Relaxed surfaces of BaInNb2O6 (Fm-3m)

Miller indices refer to the conventional cell with roughly a = 8.1 Å. A slab's termination, or an adsorbate's site, needn't be the most stable one. Unless it was free, the lattice is the bulk crystal's, which may come from another functional.

A (311) slab (5 Ba, 5 In, 10 Nb and 30 O atoms), relaxed in r2SCAN with the first 16 atoms held:
50
Lattice="5.757 0 0 -2.8785 9.547 0 0 0 28.074" pbc="T T F"
Nb 0 1.736 12.196
O 1.439 3.038 12.81
O 4.318 3.038 12.81
O 0 7.811 12.81
In 2.879 7.811 12.81
Nb 2.879 4.34 13.423
O 0 0.868 14.037
Ba 2.879 0.868 14.037
O -1.439 5.641 14.037
O 1.439 5.641 14.037
Nb 0 6.943 14.651
In 0 3.472 15.264
O 2.879 3.472 15.264
O -1.439 8.245 15.264
O 1.439 8.245 15.264
Nb 0 0 15.878
O -0.002 2.425 7.507
Nb -0.001 3.744 8.714
O -1.479 4.911 8.923
O 1.478 4.91 8.922
Ba -0.001 0.157 9.006
O 2.881 0.015 9.169
Nb 2.877 6.043 9.845
In 2.879 2.253 10.2
O -1.476 7.38 10.227
O 1.475 7.379 10.227
O -0.001 2.741 10.319
Nb -0.001 8.671 10.816
O 1.445 0.495 11.466
O 4.314 0.496 11.465
O 2.878 5.201 11.505
Ba -0.002 5.279 11.714
Ba 2.889 5.958 16.391
O 4.295 1.238 16.615
O 1.425 1.259 16.562
O -0.012 6.231 16.597
Nb 2.837 2.55 17.154
O 1.417 3.984 17.507
O 4.343 3.912 17.708
In 0.018 8.44 17.686
O 2.918 8.533 17.743
Nb 0.021 4.983 18.44
O 2.716 2.099 18.995
O 1.491 6.348 19.077
Ba -0.16 1.497 19.161
O -1.324 6.375 19.159
Nb 2.938 7.506 19.342
O 0.298 3.952 19.95
In 2.535 3.825 20.567
O 2.868 8.775 20.589

A (311) slab (5 Ba, 5 In, 10 Nb and 30 O atoms), relaxed in r2SCAN with the first 20 atoms held:
50
Lattice="5.757 0 0 -2.8785 9.547 0 0 0 27.4603" pbc="T T F"
Nb 2.879 0.868 11.582
O 1.439 2.17 12.196
O 4.318 2.17 12.196
In 0 6.943 12.196
O 2.879 6.943 12.196
Nb 0 3.472 12.81
Ba 0 0 13.423
O 2.879 0 13.423
O -1.439 4.773 13.423
O 1.439 4.773 13.423
Nb 2.879 6.075 14.037
O 0 2.604 14.651
In 2.879 2.604 14.651
O -1.439 7.377 14.651
O 1.439 7.377 14.651
Nb 0 8.679 15.264
O 1.439 0.434 15.878
O 4.318 0.434 15.878
Ba 0 5.207 15.878
O 2.879 5.207 15.878
In 0 1.347 7.47
Nb 2.879 2.828 8.185
O 1.407 4.002 8.427
O 4.35 4.002 8.427
O 2.879 8.823 8.548
Ba 0 8.728 8.57
Nb 0 5.179 9.263
O -1.404 6.553 9.571
O 1.404 6.553 9.571
O 2.879 1.781 9.695
Nb 2.879 7.92 10.227
O 0 4.34 10.918
O -1.426 9.11 10.919
O 1.426 9.11 10.919
Ba 2.879 4.408 11.082
Nb 0 1.769 16.587
O 1.425 3.006 17.071
O 4.332 3.006 17.071
O 0 7.748 17.068
Nb 2.879 4.368 17.909
In 2.879 8.124 17.86
O 0 0.87 18.24
O -1.338 5.41 18.433
O 1.338 5.41 18.433
Ba 2.879 0.879 18.609
Nb 0 7.022 18.828
O 2.879 3.298 19.378
O -1.341 8.029 19.519
O 1.341 8.029 19.519
In 0 3.588 19.682

A (211) slab (7 Ba, 7 In, 14 Nb and 42 O atoms), relaxed in r2SCAN:
70
Lattice="5.757 0 0 0 14.1018 0 0 0 27.4334" pbc="T T F"
In 4.851 2.714 7.446
O 5.38 5.013 7.523
O 5.722 12.081 7.535
Ba 5.702 9.683 8.578
O 2.756 9.368 8.741
O 3.093 2.627 8.911
Nb 5.643 5.964 9.034
Nb 5.747 13.156 8.967
O 1.431 7.002 9.283
O 1.463 0.144 9.396
O 4.206 7.094 9.387
O 4.269 0.101 9.461
Nb 2.855 1.37 10.278
O 5.666 4.627 10.345
Nb 2.8 8.393 10.281
O 5.728 11.852 10.355
In 2.846 11.991 10.43
Ba 2.795 4.742 10.506
O 1.341 9.401 11.148
O 4.233 9.435 11.145
O 1.419 2.367 11.204
O 4.269 2.308 11.323
O 2.816 14.009 11.943
O 2.801 7.062 12.028
Ba 5.716 0.063 12.145
Nb 5.706 3.48 12.089
Nb 5.692 10.558 12.073
In 5.722 7.094 12.192
O 1.373 4.72 12.878
O 4.27 4.702 12.893
O 1.379 11.726 12.876
O 4.263 11.742 12.873
In 2.844 2.35 13.717
O 5.741 2.35 13.717
Nb 2.826 5.89 13.721
Ba 2.817 9.401 13.717
O 5.683 9.401 13.717
Nb 2.826 12.912 13.713
O 4.27 14.1 14.54
O 1.379 7.077 14.557
O 4.263 7.06 14.56
O 1.373 14.082 14.555
In 5.722 11.709 15.241
Nb 5.706 1.22 15.344
Ba 5.716 4.638 15.288
Nb 5.692 8.244 15.361
O 2.801 11.741 15.405
O 2.816 4.794 15.49
O 4.269 2.392 16.111
O 1.419 2.334 16.229
O 1.341 9.402 16.285
O 4.233 9.367 16.288
Ba 2.795 14.06 16.927
In 2.846 6.812 17.003
O 5.666 0.073 17.088
O 5.728 6.951 17.079
Nb 2.855 3.331 17.155
Nb 2.8 10.409 17.153
O 1.463 4.557 18.038
O 4.269 4.599 17.972
O 4.206 11.708 18.046
O 1.431 11.801 18.15
Nb 5.643 12.838 18.399
O 3.093 2.074 18.523
Nb 5.747 5.646 18.466
O 2.756 9.434 18.692
Ba 5.702 9.119 18.855
O 5.722 6.722 19.899
O 5.38 13.79 19.911
In 4.851 1.986 19.987

A (110) slab (4 Ba, 4 In, 8 Nb and 24 O atoms), relaxed in r2SCAN:
40
Lattice="5.757 0 0 0 8.1417 0 0 0 27.3141" pbc="T T F"
In 0 3.723 7.646
O 1.431 2.084 8.007
O 4.326 2.084 8.007
O 2.879 7.805 8.898
Ba 0 0.222 9.208
Nb 2.879 2.296 9.152
O 2.879 4.207 9.182
Nb 2.879 6.117 9.669
O 1.487 2 10.748
O 4.27 2 10.748
O 1.396 6.049 10.769
O 4.361 6.049 10.769
In 2.879 0.23 12.144
Nb 0 2.036 12.151
O 0 4.044 12.222
O 0 8.104 12.17
Ba 2.879 4.017 12.322
Nb 0 6.066 12.282
O 1.454 1.987 13.598
O 4.303 1.987 13.598
O 1.425 6.058 13.716
O 4.332 6.058 13.716
Nb 2.879 1.995 15.032
Ba 0 8.088 14.992
O 2.879 4.033 15.144
O 2.879 8.115 15.092
In 0 4.301 15.171
Nb 2.879 6.107 15.163
O 1.482 1.978 16.545
O 4.275 1.978 16.545
O 1.391 6.071 16.566
O 4.366 6.071 16.566
Nb 0 2.047 17.645
O 0 0.136 18.132
Ba 2.879 4.293 18.106
Nb 0 6.367 18.162
O 0 3.734 18.416
O 1.448 6.155 19.307
O 4.309 6.155 19.307
In 2.879 7.794 19.668

A (100) slab (3 Ba, 3 In, 6 Nb and 18 O atoms), relaxed in r2SCAN with the first 10 atoms held:
30
Lattice="5.757 0 0 0 5.757 0 0 0 25.9771" pbc="T T F"
Nb 2.879 0 11.971
O 1.439 1.439 11.971
O 4.318 1.439 11.971
Nb 0 2.879 11.971
O 1.439 4.318 11.971
O 4.318 4.318 11.971
In 0 0 14.006
O 2.879 0 14.006
O 0 2.879 14.006
Ba 2.879 2.879 14.006
O 1.424 1.424 7.853
O 4.333 1.424 7.853
O 1.424 4.333 7.853
O 4.333 4.333 7.853
Nb 2.879 0 7.98
Nb 0 2.879 7.98
In 2.879 2.879 9.807
Ba 0 0 9.909
O 2.879 0 9.88
O 0 2.879 9.88
Nb 2.879 0 16.106
O 1.45 1.45 16.084
O 4.307 1.45 16.084
Nb 0 2.879 16.106
O 1.45 4.307 16.084
O 4.307 4.307 16.084
O 2.879 0 17.986
O 0 2.879 17.986
Ba 0 0 18.064
In 2.879 2.879 18.148
